Relaxed structures: Pnma Ni2Si(100) on Fm-3m NdSb(100)

4 cells of Ni2Si(100) on 5 of NdSb(100), with [02-1] along [01-3]; the film is strained by +2.1% and −3.5% in the plane and +1.5% along its normal. The learned potential PET-MAD placed the film on the substrate, for up to three pairs of terminations. DFT then relaxed up to 6 Å on each side of the interface, with the rest of the substrate held and the rest of the film rigid, and the same atoms of each slab alone.

The interface (20 Nd, 80 Ni, 20 Sb and 40 Si atoms), relaxed in r2SCAN+rVV10:
160
Lattice="4.5158 9.0317 0 -9.0317 4.5158 0 0 0 38.4" pbc="T T F"
Sb -0.003 0.017 7.693
Sb -4.519 4.532 7.693
Sb -0.003 4.532 7.693
Sb -4.519 9.048 7.693
Sb -0.003 9.048 7.693
Nd -2.258 2.276 7.848
Nd -6.774 6.792 7.848
Nd -2.258 6.792 7.848
Nd 2.258 6.792 7.848
Nd -2.258 11.307 7.848
Nd 0 0.011 11.008
Sb -2.262 2.27 11.025
Nd -4.516 4.527 11.008
Nd 0 4.527 11.008
Sb -6.778 6.786 11.025
Sb -2.262 6.786 11.025
Sb 2.254 6.786 11.025
Nd -4.516 9.043 11.008
Nd 0 9.043 11.008
Sb -2.262 11.302 11.025
Nd -2.235 2.24 14.219
Sb -4.513 4.484 14.178
Sb 0.01 4.506 14.227
Nd -2.25 6.739 14.233
Nd -6.771 6.762 14.225
Nd 2.253 6.773 14.196
Sb -4.515 9.002 14.151
Nd -2.247 11.252 14.218
Sb -4.497 13.536 14.187
Sb 0.003 9.014 14.27
Nd -4.575 4.349 17.308
Nd -4.482 8.985 17.254
Nd -4.367 13.467 17.332
Nd 0.138 4.553 17.439
Sb 2.32 6.842 17.429
Nd -0.04 8.936 17.533
Sb -2.07 2.13 17.567
Sb -6.728 6.749 17.613
Sb -2.357 6.659 17.607
Sb -2.291 11.13 17.567
Ni -4.518 6.53 19.183
Ni 2.323 8.847 19.174
Ni -6.119 9.81 19.306
Ni -3.592 2.834 19.404
Ni -0.038 2.318 19.47
Ni -2.284 9.191 19.603
Ni -1.199 5.762 19.705
Ni -3.208 12.354 19.688
Ni -6.674 7.604 20.073
Ni 1.175 6.693 20.236
Si -3.288 4.95 20.314
Si 3.513 7.234 20.323
Ni -5.431 4.256 20.368
Si -7.281 5.483 20.414
Si -4.532 8.467 20.391
Si -2.093 1.582 20.517
Si 0.625 4.478 20.49
Ni 0.217 9.744 20.451
Si -0.711 7.777 20.593
Si -1.495 11.149 20.596
Ni -0.303 0.255 20.962
Ni -1.499 3.691 21.027
Ni -2.816 7.116 21.053
Ni -3.808 10.465 21.081
Ni -5.137 6.329 21.629
Ni -3.879 2.861 21.746
Ni 1.897 8.534 21.688
Ni -6.298 9.64 21.669
Ni 0.689 2.534 21.983
Ni -7.237 3.637 22.101
Ni -0.494 5.91 22.076
Ni -1.665 9.306 22.113
Ni -2.93 5.111 22.629
Ni -1.735 1.724 22.743
Ni -4.094 8.514 22.7
Ni -5.161 11.855 22.679
Si -5.115 4.391 22.891
Si 1.637 6.643 22.91
Si -6.273 7.76 22.934
Si 0.557 9.976 22.909
Si 0.033 0.418 23.211
Si -2.276 7.213 23.241
Si -1.129 3.837 23.252
Si -3.378 10.597 23.3
Ni 1.018 4.542 23.569
Ni -6.862 5.668 23.573
Ni -0.096 7.928 23.564
Ni -1.189 11.313 23.57
Ni -3.297 3.109 24.131
Ni -4.438 6.476 24.093
Ni 2.349 8.729 24.123
Ni -5.604 9.864 24.117
Ni 0.02 2.308 24.545
Ni -1.136 5.715 24.562
Ni -2.251 9.077 24.578
Ni -3.378 12.486 24.571
Ni -5.47 4.253 25.201
Ni 1.304 6.51 25.201
Ni -6.599 7.64 25.201
Ni 0.175 9.897 25.201
Si -2.154 1.599 25.42
Si -3.283 4.986 25.42
Si 3.491 7.244 25.42
Si -4.412 8.373 25.42
Si 0.668 4.422 25.809
Si -7.235 5.551 25.809
Si -0.461 7.809 25.809
Si -1.59 11.195 25.809
Ni -0.395 0.298 26.037
Ni -1.524 3.685 26.037
Ni -2.653 7.072 26.037
Ni -3.782 10.459 26.037
Ni -3.898 2.897 26.584
Ni -5.027 6.283 26.584
Ni 1.746 8.541 26.584
Ni -6.156 9.67 26.584
Ni 0.54 2.497 27.035
Ni -0.589 5.883 27.035
Ni -1.718 9.27 27.035
Ni -2.847 12.657 27.035
Ni -1.795 1.717 27.696
Ni -2.924 5.104 27.696
Ni -4.053 8.491 27.696
Ni -5.182 11.877 27.696
Si -5.118 4.372 27.834
Si 1.655 6.63 27.834
Si -6.247 7.759 27.834
Si 0.526 10.017 27.834
Si -0.057 0.415 28.348
Si -1.185 3.802 28.348
Si -2.314 7.189 28.348
Si -3.443 10.576 28.348
Ni 1.03 4.54 28.364
Ni -6.873 5.669 28.364
Ni -0.099 7.927 28.364
Ni -1.228 11.314 28.364
Ni -3.42 3.057 29.089
Ni -4.549 6.444 29.089
Ni 2.225 8.702 29.089
Ni -5.678 9.831 29.089
Ni 0.211 2.387 29.533
Ni -0.918 5.774 29.533
Ni -2.047 9.161 29.533
Ni -3.176 12.548 29.533
Ni -5.415 4.275 30.104
Ni 1.359 6.533 30.104
Ni -6.544 7.662 30.104
Ni 0.23 9.92 30.104
Si -2.091 1.618 30.255
Si -3.22 5.005 30.255
Si 3.554 7.263 30.255
Si -4.348 8.392 30.255
Ni -0.353 0.316 30.687
Ni -1.482 3.703 30.687
Si 0.688 4.427 30.659
Si -7.214 5.556 30.659
Ni -2.611 7.09 30.687
Si -0.441 7.814 30.659
Ni -3.74 10.477 30.687
Si -1.57 11.201 30.659

The strained slab of Pnma Ni2Si(100) alone (80 Ni and 40 Si atoms), relaxed in r2SCAN+rVV10:
120
Lattice="4.5158 9.0317 0 -9.0317 4.5158 0 0 0 25.6" pbc="T T F"
Ni -3.709 2.94 7.123
Ni -4.832 6.328 7.124
Ni 1.937 8.584 7.124
Ni -5.965 9.713 7.123
Ni 0.041 2.307 7.436
Ni -1.087 5.694 7.436
Ni -2.216 9.082 7.436
Ni -3.346 12.469 7.436
Si -2.124 1.586 7.954
Si 0.654 4.392 7.985
Si -3.251 4.972 7.955
Si -7.253 5.521 7.996
Si 3.521 7.23 7.955
Si -0.475 7.78 7.987
Si -4.38 8.361 7.955
Si -1.603 11.168 7.981
Ni -5.478 4.233 8.241
Ni 1.296 6.488 8.241
Ni -6.606 7.617 8.24
Ni 0.167 9.876 8.241
Ni -0.406 0.277 8.691
Ni -1.532 3.664 8.69
Ni -2.661 7.051 8.691
Ni -3.789 10.439 8.69
Ni -3.846 2.893 9.485
Ni -4.975 6.28 9.486
Ni 1.797 8.537 9.486
Ni -6.104 9.667 9.485
Ni 0.644 2.508 9.851
Ni -7.259 3.638 9.852
Ni -0.485 5.895 9.852
Ni -1.614 9.282 9.852
Ni -1.769 1.704 10.343
Ni -2.898 5.091 10.343
Ni -4.027 8.478 10.343
Ni -5.156 11.865 10.343
Si -5.112 4.353 10.647
Si 1.662 6.61 10.647
Si -6.241 7.74 10.647
Si 0.532 9.998 10.647
Si 0.036 0.424 10.915
Si -1.092 3.811 10.915
Si -2.221 7.198 10.915
Si -3.35 10.585 10.914
Ni 1.062 4.528 11.33
Ni -6.84 5.658 11.33
Ni -0.067 7.915 11.33
Ni -1.196 11.303 11.33
Ni -3.255 3.092 11.864
Ni -4.383 6.479 11.864
Ni 2.39 8.736 11.864
Ni -5.512 9.866 11.864
Ni 0.001 2.293 12.305
Ni -1.128 5.68 12.305
Ni -2.257 9.066 12.305
Ni -3.386 12.453 12.305
Ni -5.456 4.236 12.947
Ni 1.318 6.494 12.947
Ni -6.585 7.623 12.947
Ni 0.189 9.881 12.947
Si -2.14 1.582 13.166
Si -3.269 4.969 13.166
Si 3.505 7.227 13.166
Si -4.398 8.356 13.166
Si 0.682 4.405 13.554
Si -7.221 5.534 13.554
Si -0.447 7.792 13.554
Si -1.576 11.179 13.554
Ni -0.381 0.282 13.782
Ni -1.51 3.669 13.782
Ni -2.639 7.055 13.782
Ni -3.768 10.442 13.782
Ni -3.884 2.88 14.329
Ni -5.013 6.267 14.329
Ni 1.761 8.525 14.329
Ni -6.142 9.654 14.329
Ni 0.554 2.48 14.78
Ni -0.575 5.867 14.78
Ni -1.704 9.254 14.78
Ni -2.833 12.641 14.78
Ni -1.781 1.7 15.442
Ni -2.91 5.087 15.442
Ni -4.039 8.474 15.442
Ni -5.168 11.861 15.442
Si -5.104 4.356 15.579
Si 1.67 6.614 15.579
Si -6.233 7.743 15.579
Si 0.541 10.001 15.579
Si -0.042 0.399 16.094
Si -1.171 3.786 16.094
Ni 1.044 4.524 16.109
Ni -6.859 5.653 16.109
Si -2.3 7.173 16.094
Ni -0.085 7.911 16.109
Si -3.429 10.559 16.094
Ni -1.214 11.298 16.109
Ni -3.406 3.04 16.834
Ni -4.535 6.427 16.834
Ni 2.239 8.685 16.834
Ni -5.664 9.814 16.834
Ni 0.225 2.371 17.278
Ni -0.904 5.758 17.278
Ni -2.033 9.145 17.278
Ni -3.162 12.531 17.278
Ni -5.401 4.258 17.849
Ni 1.373 6.516 17.849
Ni -6.53 7.645 17.849
Ni 0.244 9.903 17.849
Si -2.077 1.601 18.001
Si -3.205 4.988 18.001
Si 3.568 7.246 18.001
Si -4.334 8.375 18.001
Ni -0.339 0.3 18.433
Ni -1.468 3.687 18.433
Si 0.702 4.411 18.404
Si -7.2 5.54 18.404
Ni -2.597 7.073 18.433
Si -0.427 7.798 18.404
Ni -3.726 10.46 18.433
Si -1.555 11.185 18.404

The interface (20 Nd, 80 Ni, 20 Sb and 40 Si atoms), relaxed in r2SCAN+rVV10:
160
Lattice="4.5158 9.0317 0 -9.0317 4.5158 0 0 0 38.4" pbc="T T F"
Sb -0.003 0.017 7.461
Sb -4.519 4.532 7.461
Sb -0.003 4.532 7.461
Sb -4.519 9.048 7.461
Sb -0.003 9.048 7.461
Nd -2.258 2.276 7.616
Nd -6.774 6.792 7.616
Nd -2.258 6.792 7.616
Nd 2.258 6.792 7.616
Nd -2.258 11.307 7.616
Nd 0 0.011 10.776
Sb -2.262 2.27 10.793
Nd -4.516 4.527 10.776
Nd 0 4.527 10.776
Sb -6.778 6.786 10.793
Sb -2.262 6.786 10.793
Sb 2.254 6.786 10.793
Nd -4.516 9.043 10.776
Nd 0 9.043 10.776
Sb -2.262 11.302 10.793
Sb 0.004 4.526 13.913
Sb -4.502 13.532 13.915
Nd -2.236 2.255 13.986
Sb -4.479 4.521 14.02
Nd -6.747 6.773 13.973
Nd -2.244 6.795 14.017
Nd 2.265 6.768 13.965
Sb -4.501 9.028 14.031
Sb 0.023 9.047 14.03
Nd -2.235 11.28 13.973
Nd 0.093 4.471 17.032
Nd -4.513 13.434 17.046
Sb -6.809 6.73 17.131
Sb -2.188 11.326 17.11
Sb 2.197 6.76 17.185
Sb -2.095 2.227 17.263
Nd -4.484 4.583 17.273
Sb -2.196 6.806 17.337
Nd -4.563 9.123 17.329
Nd 0.085 9.074 17.322
Ni -0.078 2.023 19.098
Ni -1.323 5.367 19.34
Ni -2.276 8.428 19.348
Ni -3.335 11.982 19.27
Ni 1.309 6.109 19.562
Ni -6.622 7.269 19.58
Si -2.198 1.165 19.899
Ni -5.499 3.713 19.942
Si -7.285 5.107 19.942
Si -5.526 11.337 19.851
Si -1.701 10.6 20.029
Si 0.592 4.048 20.095
Si -3.362 4.51 20.147
Si -4.457 7.843 20.095
Ni 0.148 9.411 20.087
Si -0.478 7.3 20.277
Ni 4.142 8.933 20.488
Ni -3.832 9.951 20.597
Ni -1.497 3.274 20.674
Ni -2.711 6.59 20.875
Ni -5.176 5.848 21.112
Ni 1.825 8.041 21.144
Ni -6.252 9.222 21.118
Ni -3.815 2.444 21.211
Ni 0.744 2.1 21.545
Ni -0.436 5.457 21.683
Ni -1.651 8.833 21.736
Ni -2.739 12.221 21.672
Ni -1.726 1.267 22.204
Ni -5.151 11.425 22.174
Ni -4.043 8.064 22.348
Si -5.098 3.921 22.411
Ni -2.865 4.641 22.385
Si 1.706 6.19 22.475
Si -6.227 7.334 22.465
Si 0.592 9.554 22.464
Si -8.977 4.495 22.726
Si -3.347 10.178 22.809
Si -1.074 3.343 22.865
Si -2.247 6.763 23.015
Ni 1.073 4.089 23.123
Ni -6.837 5.22 23.119
Ni -0.041 7.484 23.11
Ni -1.159 10.874 23.125
Ni 2.397 8.298 23.65
Ni -3.278 2.609 23.682
Ni -4.473 6.01 23.661
Ni -5.568 9.438 23.661
Ni 0.064 1.834 24.101
Ni -3.355 12.044 24.121
Ni -1.043 5.24 24.158
Ni -2.21 8.693 24.167
Ni -5.436 3.803 24.755
Ni 1.338 6.061 24.755
Ni -6.565 7.19 24.755
Ni 0.209 9.448 24.755
Si -2.12 1.149 24.973
Si -3.249 4.536 24.973
Si -4.378 7.923 24.973
Si -5.507 11.31 24.973
Si 0.702 3.972 25.362
Si -7.201 5.101 25.362
Si -0.427 7.359 25.362
Si -1.556 10.746 25.362
Ni -1.485 3.238 25.579
Ni -2.614 6.625 25.579
Ni 4.16 8.883 25.579
Ni -3.743 10.012 25.579
Ni -3.863 2.447 26.128
Ni -4.992 5.834 26.128
Ni 1.782 8.092 26.128
Ni -6.121 9.221 26.128
Ni 0.57 2.046 26.609
Ni -0.559 5.433 26.609
Ni -1.688 8.82 26.609
Ni -2.817 12.207 26.609
Ni -1.782 1.26 27.216
Ni -2.911 4.647 27.216
Ni -4.04 8.034 27.216
Ni -5.169 11.421 27.216
Si -5.112 3.914 27.353
Si 1.662 6.171 27.353
Si -6.241 7.3 27.353
Si 0.533 9.558 27.353
Si -1.19 3.34 27.902
Si -2.319 6.727 27.902
Si 4.455 8.985 27.902
Si -3.448 10.114 27.902
Ni 1.015 4.074 27.971
Ni -6.888 5.203 27.971
Ni -0.114 7.461 27.971
Ni -1.243 10.848 27.971
Ni -3.378 2.609 28.581
Ni -4.507 5.996 28.581
Ni 2.267 8.254 28.581
Ni -5.636 9.383 28.581
Ni 0.103 1.891 29.114
Ni -1.026 5.278 29.114
Ni -2.155 8.665 29.114
Ni -3.284 12.052 29.114
Ni -5.513 3.783 29.582
Ni 1.261 6.04 29.582
Ni -6.642 7.169 29.582
Ni 0.132 9.427 29.582
Si -3.408 4.485 30.185
Si 3.366 6.743 30.185
Si -4.537 7.871 30.185
Si 2.237 10.129 30.185
Ni -1.574 3.214 30.284
Si 0.624 3.947 30.291
Si -7.279 5.076 30.291
Ni -2.703 6.6 30.284
Si -0.505 7.334 30.291
Ni 4.071 8.858 30.284
Ni -3.832 9.987 30.284
Si -1.634 10.72 30.291
Ni -4.011 2.4 30.921
Ni -5.14 5.787 30.921
Ni 1.633 8.045 30.921
Ni -6.269 9.174 30.921

The strained slab of Pnma Ni2Si(100) alone (80 Ni and 40 Si atoms), relaxed in r2SCAN+rVV10:
120
Lattice="4.5158 9.0317 0 -9.0317 4.5158 0 0 0 25.6" pbc="T T F"
Ni -0.008 1.837 6.978
Ni -1.137 5.224 6.979
Ni -2.266 8.611 6.979
Ni -3.395 11.998 6.978
Si -2.116 1.134 7.608
Si 0.607 3.924 7.59
Si -3.245 4.521 7.608
Si -7.296 5.053 7.59
Si -0.522 7.31 7.59
Si -4.374 7.908 7.608
Si -1.651 10.697 7.59
Si -5.503 11.295 7.608
Ni -5.455 3.784 7.654
Ni 1.318 6.042 7.654
Ni -6.584 7.171 7.654
Ni 0.189 9.429 7.654
Ni -1.49 3.225 8.302
Ni -2.619 6.612 8.302
Ni 4.155 8.869 8.302
Ni -3.748 9.998 8.302
Ni -3.787 2.459 8.813
Ni -4.916 5.846 8.813
Ni 1.857 8.104 8.813
Ni -6.045 9.232 8.813
Ni 0.686 2.068 9.341
Ni -0.443 5.455 9.341
Ni -1.572 8.842 9.341
Ni -2.701 12.229 9.341
Ni -1.721 1.266 9.921
Ni -2.85 4.653 9.921
Ni -3.979 8.04 9.921
Ni -5.108 11.427 9.921
Si -5.061 3.916 10.046
Si 1.713 6.173 10.046
Si -6.19 7.303 10.046
Si 0.584 9.56 10.046
Si -1.041 3.374 10.487
Si -8.944 4.503 10.487
Si -2.17 6.761 10.487
Si -3.299 10.148 10.487
Ni 1.131 4.098 10.77
Ni -6.771 5.227 10.77
Ni 0.003 7.485 10.77
Ni -1.126 10.871 10.77
Ni -3.251 2.639 11.317
Ni -4.38 6.025 11.317
Ni 2.394 8.283 11.317
Ni -5.509 9.412 11.317
Ni 0.094 1.87 11.799
Ni -1.035 5.257 11.799
Ni -2.164 8.644 11.799
Ni -3.293 12.031 11.799
Ni -5.391 3.804 12.396
Ni 1.383 6.061 12.396
Ni -6.52 7.19 12.396
Ni 0.254 9.448 12.396
Si -2.075 1.15 12.615
Si -3.204 4.537 12.615
Si -4.333 7.924 12.615
Si -5.462 11.31 12.615
Si 0.747 3.973 13.004
Si -7.156 5.102 13.004
Si -0.382 7.36 13.004
Si -1.511 10.746 13.004
Ni -1.44 3.239 13.221
Ni -2.569 6.626 13.221
Ni 4.205 8.883 13.221
Ni -3.698 10.012 13.221
Ni -3.818 2.448 13.77
Ni -4.947 5.835 13.77
Ni 1.827 8.093 13.77
Ni -6.076 9.222 13.77
Ni 0.615 2.046 14.251
Ni -0.514 5.433 14.251
Ni -1.643 8.82 14.251
Ni -2.772 12.207 14.251
Ni -1.737 1.261 14.858
Ni -2.866 4.648 14.858
Ni -3.995 8.034 14.858
Ni -5.124 11.421 14.858
Si -5.067 3.914 14.994
Si 1.707 6.172 14.994
Si -6.196 7.301 14.994
Si 0.578 9.559 14.994
Si -1.145 3.341 15.543
Si -2.274 6.728 15.543
Si -3.403 10.114 15.543
Si -4.532 13.501 15.543
Ni 1.06 4.075 15.612
Ni -6.843 5.204 15.612
Ni -0.069 7.462 15.612
Ni -1.198 10.848 15.612
Ni -3.333 2.61 16.222
Ni -4.462 5.996 16.222
Ni 2.312 8.254 16.222
Ni -5.591 9.383 16.222
Ni 0.148 1.892 16.755
Ni -0.981 5.279 16.755
Ni -2.11 8.666 16.755
Ni -3.239 12.052 16.755
Ni -5.468 3.783 17.224
Ni 1.306 6.041 17.224
Ni -6.597 7.17 17.224
Ni 0.177 9.428 17.224
Si -3.363 4.485 17.826
Si -4.492 7.872 17.826
Si 2.282 10.13 17.826
Si -5.621 11.259 17.826
Ni -1.529 3.214 17.926
Si 0.669 3.947 17.933
Si -7.234 5.076 17.933
Ni -2.658 6.601 17.926
Si -0.46 7.334 17.933
Ni 4.116 8.859 17.926
Ni -3.787 9.988 17.926
Si -1.589 10.721 17.933
Ni -3.967 2.401 18.562
Ni -5.096 5.787 18.562
Ni 1.678 8.045 18.562
Ni -6.225 9.174 18.562

The interface (20 Nd, 80 Ni, 20 Sb and 40 Si atoms), relaxed in r2SCAN+rVV10:
160
Lattice="4.5158 9.0317 0 -9.0317 4.5158 0 0 0 38.4" pbc="T T F"
Sb -0.003 0.017 7.467
Sb -4.519 4.532 7.467
Sb -0.003 4.532 7.467
Sb -4.519 9.048 7.467
Sb -0.003 9.048 7.467
Nd -2.258 2.276 7.622
Nd -6.774 6.792 7.622
Nd -2.258 6.792 7.622
Nd 2.258 6.792 7.622
Nd -2.258 11.307 7.622
Nd 0 0.011 10.782
Sb -2.262 2.27 10.799
Nd -4.516 4.527 10.782
Nd 0 4.527 10.782
Sb -6.778 6.786 10.799
Sb -2.262 6.786 10.799
Sb 2.254 6.786 10.799
Nd -4.516 9.043 10.782
Nd 0 9.043 10.782
Sb -2.262 11.302 10.799
Nd -6.807 6.81 13.938
Sb -0.04 0.019 14.032
Nd -2.281 2.302 13.989
Sb -4.542 4.56 13.993
Sb -0.048 4.56 13.968
Nd -2.298 6.807 14.004
Nd 2.242 6.798 13.977
Sb -4.516 9.072 13.984
Sb -0.014 9.062 13.995
Nd -2.268 11.328 13.999
Sb -6.994 6.927 16.994
Sb 2.128 6.753 17.147
Nd -0.224 4.649 17.182
Nd -4.68 4.81 17.242
Nd -4.679 9.118 17.211
Nd 0.001 9.136 17.186
Sb -2.221 11.411 17.233
Nd -0.044 0.09 17.339
Sb -2.282 2.389 17.266
Sb -2.364 6.917 17.349
Ni 1.447 5.56 19.424
Ni -6.422 6.455 19.378
Ni -5.372 2.867 19.532
Si -3.198 3.713 19.57
Si -4.275 7.212 19.593
Si 2.301 9.487 19.575
Si -1.961 9.965 19.624
Si -5.438 10.936 19.579
Si 0.922 3.365 19.761
Ni -2.441 5.88 19.842
Ni -1.24 2.55 19.857
Si -0.323 6.854 19.94
Ni 0.076 9.034 19.852
Si -7.029 4.363 19.961
Ni -3.946 9.352 20.198
Ni -4.784 12.952 20.19
Ni -4.833 5.135 20.667
Ni 1.858 7.541 20.842
Ni -6.128 8.562 20.784
Ni -3.505 1.903 20.9
Ni -0.403 4.802 21.049
Ni -8.28 6.008 21.151
Ni -1.74 8.196 21.205
Ni -2.744 11.519 21.247
Ni -2.803 4.066 21.816
Ni -4.007 7.372 21.844
Ni 2.868 9.667 21.913
Ni -5.143 10.819 21.887
Si -5.04 3.234 21.951
Si 1.701 5.557 21.973
Si -6.163 6.633 21.958
Si 0.645 8.975 22.119
Si -1.045 2.75 22.21
Si -2.167 6.132 22.221
Si -3.364 9.487 22.424
Si -4.426 12.892 22.455
Ni 1.1 3.468 22.634
Ni -6.769 4.568 22.62
Ni -0.04 6.857 22.611
Ni -1.141 10.202 22.665
Ni -4.398 5.373 23.221
Ni -3.243 2.028 23.294
Ni 2.349 7.63 23.292
Ni -5.547 8.762 23.252
Ni -1.067 4.623 23.642
Ni 0.091 1.283 23.674
Ni -2.181 7.969 23.698
Ni -3.28 11.386 23.716
Ni -5.399 3.168 24.268
Ni 1.352 5.417 24.277
Ni -6.538 6.546 24.267
Ni 0.23 8.803 24.339
Si -3.21 3.914 24.509
Si -4.347 7.272 24.494
Si 2.443 9.546 24.498
Si -5.476 10.659 24.504
Si 0.735 3.336 24.907
Si -7.167 4.465 24.907
Si -0.394 6.723 24.907
Si -1.523 10.11 24.907
Ni -1.452 2.602 25.123
Ni -2.581 5.989 25.123
Ni -3.71 9.376 25.123
Ni -4.839 12.763 25.123
Ni -4.97 5.175 25.729
Ni 1.803 7.433 25.729
Ni -6.099 8.562 25.729
Ni 0.674 10.819 25.729
Ni 0.661 1.427 26.157
Ni -0.468 4.814 26.157
Ni -1.597 8.201 26.157
Ni -2.726 11.588 26.157
Ni -2.869 4.006 26.744
Ni -3.998 7.393 26.744
Ni 2.776 9.651 26.744
Ni -5.127 10.78 26.744
Si -5.046 3.277 27.026
Si 1.728 5.535 27.026
Si -6.175 6.664 27.026
Si 0.599 8.922 27.026
Si -1.143 2.702 27.414
Si -2.272 6.089 27.414
Si -3.401 9.476 27.414
Si -4.53 12.863 27.414
Ni 1.077 3.44 27.628
Ni -6.826 4.569 27.628
Ni -0.052 6.827 27.628
Ni -1.181 10.214 27.628
Ni -3.294 1.982 28.192
Ni -4.423 5.369 28.192
Ni 2.35 7.627 28.192
Ni -5.552 8.756 28.192
Ni 0.158 1.254 28.553
Ni -0.971 4.641 28.553
Ni -2.1 8.028 28.553
Ni -3.229 11.415 28.553
Ni -5.443 3.149 29.273
Ni 1.331 5.407 29.273
Ni -6.572 6.536 29.273
Ni 0.202 8.794 29.273
Ni -1.489 2.587 29.829
Ni -2.618 5.974 29.829
Ni -3.747 9.361 29.829
Ni -4.876 12.748 29.829
Si -3.291 3.868 29.903
Si -4.42 7.255 29.903
Si 2.354 9.513 29.903
Si -5.549 10.642 29.903
Si 0.735 3.328 29.992
Si -7.168 4.457 29.992
Si -0.394 6.715 29.992
Si -1.523 10.101 29.992
Ni -5.015 5.172 30.576
Ni 1.758 7.43 30.576
Ni -6.144 8.559 30.576
Ni 0.629 10.817 30.576
Ni 0.348 1.317 30.896
Ni -0.781 4.704 30.896
Ni -1.91 8.091 30.896
Ni -3.039 11.478 30.896

The strained slab of Pnma Ni2Si(100) alone (80 Ni and 40 Si atoms), relaxed in r2SCAN+rVV10:
120
Lattice="4.5158 9.0317 0 -9.0317 4.5158 0 0 0 25.6" pbc="T T F"
Ni -5.311 3.224 7.147
Si -3.11 3.957 7.144
Ni 1.463 5.481 7.147
Ni -6.439 6.61 7.147
Si -4.239 7.344 7.144
Ni 0.334 8.868 7.147
Si 2.534 9.601 7.144
Si -5.369 10.731 7.144
Si 0.865 3.4 7.596
Si -7.039 4.529 7.595
Si -0.264 6.787 7.597
Si -1.393 10.174 7.597
Ni -1.33 2.668 7.714
Ni -2.459 6.056 7.713
Ni -3.588 9.443 7.713
Ni -4.717 12.829 7.714
Ni -3.626 1.903 8.242
Ni -4.754 5.29 8.242
Ni 2.018 7.548 8.242
Ni -5.883 8.677 8.242
Ni 0.646 1.446 8.738
Ni -0.483 4.832 8.738
Ni -1.612 8.22 8.738
Ni -2.741 11.607 8.738
Ni -2.837 4.047 9.446
Ni -3.966 7.434 9.447
Ni 2.808 9.692 9.446
Ni -5.095 10.821 9.446
Si -5.045 3.312 9.495
Si 1.729 5.569 9.495
Si -6.174 6.699 9.495
Si 0.6 8.957 9.495
Si -1.075 2.753 9.975
Si -2.204 6.141 9.975
Si -3.333 9.528 9.975
Si -4.462 12.914 9.975
Ni 1.114 3.483 10.171
Ni -6.788 4.613 10.171
Ni -0.014 6.87 10.171
Ni -1.144 10.257 10.171
Ni -3.299 2.011 10.784
Ni -4.428 5.398 10.784
Ni 2.345 7.656 10.784
Ni -5.557 8.785 10.784
Ni 0.091 1.261 11.251
Ni -1.037 4.648 11.251
Ni -2.166 8.035 11.251
Ni -3.295 11.422 11.251
Ni -5.403 3.191 11.808
Ni 1.371 5.449 11.808
Ni -6.532 6.578 11.808
Ni 0.242 8.836 11.808
Si -3.213 3.92 12.039
Si -4.342 7.308 12.039
Si 2.432 9.565 12.039
Si -5.471 10.694 12.039
Si 0.743 3.365 12.449
Si -7.16 4.494 12.449
Si -0.386 6.752 12.449
Si -1.515 10.139 12.449
Ni -1.444 2.631 12.666
Ni -2.573 6.018 12.666
Ni -3.702 9.405 12.666
Ni -4.831 12.791 12.666
Ni -4.963 5.203 13.272
Ni 1.811 7.461 13.272
Ni -6.091 8.59 13.272
Ni 0.682 10.848 13.272
Ni 0.669 1.456 13.7
Ni -0.46 4.843 13.7
Ni -1.589 8.23 13.7
Ni -2.718 11.617 13.7
Ni -2.861 4.035 14.287
Ni -3.99 7.422 14.287
Ni 2.783 9.68 14.287
Ni -5.119 10.809 14.287
Si -5.038 3.306 14.569
Si 1.735 5.564 14.569
Si -6.167 6.693 14.569
Si 0.606 8.951 14.569
Si -1.135 2.731 14.957
Si -2.264 6.117 14.957
Si -3.393 9.504 14.957
Si -4.522 12.891 14.957
Ni 1.084 3.469 15.171
Ni -6.818 4.598 15.171
Ni -0.045 6.856 15.171
Ni -1.174 10.243 15.171
Ni -3.287 2.011 15.735
Ni -4.416 5.398 15.735
Ni 2.358 7.656 15.735
Ni -5.545 8.785 15.735
Ni 0.165 1.283 16.096
Ni -0.964 4.67 16.096
Ni -2.093 8.057 16.096
Ni -3.221 11.444 16.096
Ni -5.435 3.178 16.816
Ni 1.339 5.436 16.816
Ni -6.564 6.565 16.816
Ni 0.21 8.823 16.816
Ni -1.481 2.616 17.372
Si -3.283 3.897 17.446
Ni -2.61 6.003 17.372
Si -4.412 7.284 17.446
Ni -3.739 9.389 17.372
Si 2.362 9.542 17.446
Si -5.541 10.671 17.446
Ni -4.868 12.776 17.372
Si 0.743 3.356 17.535
Si -7.16 4.485 17.535
Si -0.386 6.743 17.535
Si -1.515 10.13 17.535
Ni -5.008 5.201 18.119
Ni 1.766 7.459 18.119
Ni -6.137 8.588 18.119
Ni 0.637 10.846 18.119
Ni 0.356 1.346 18.439
Ni -0.773 4.733 18.439
Ni -1.902 8.12 18.439
Ni -3.031 11.507 18.439
